Relaxed structures from a DFT study of the gas-phase reaction CH3C(O)OH + Si(CH3)(OSiH3)3 → CH4 + Si(OSiH3)3(OC(O)(CH3)); second reactant: a molecular model of a methyl, surface modeled: a low-k organosilicate

They can include metastable forms and fragments. Learned potentials proposed many of the starting structures.

The reactants' complex (3 C, 16 H, 5 O and 4 Si atoms, singlet), relaxed in ωB97X-D3(BJ):
28
pbc="F F F"
C 4.031 -0.592 1.166
H 3.836 -1.36 1.929
H 4.617 -1.028 0.348
H 4.586 0.225 1.65
C 2.712 -0.092 0.641
O 2.278 -0.323 -0.47
O 2.037 0.624 1.546
H 1.184 0.898 1.137
C -0.287 0.47 -2.404
H -0.724 -0.267 -3.095
H 0.805 0.351 -2.4
H -0.537 1.476 -2.776
Si -0.957 0.239 -0.709
O -2.577 0.473 -0.708
Si -3.826 -0.268 0.066
H -5.037 0.563 -0.134
H -3.54 -0.388 1.519
H -4.05 -1.622 -0.502
O -0.673 -1.227 -0.074
Si 0.216 -2.596 -0.257
H -0.718 -3.744 -0.128
H 0.859 -2.641 -1.591
H 1.23 -2.695 0.821
O -0.358 1.371 0.342
Si -1.122 2.734 0.894
H -0.131 3.473 1.712
H -2.294 2.374 1.728
H -1.562 3.569 -0.251
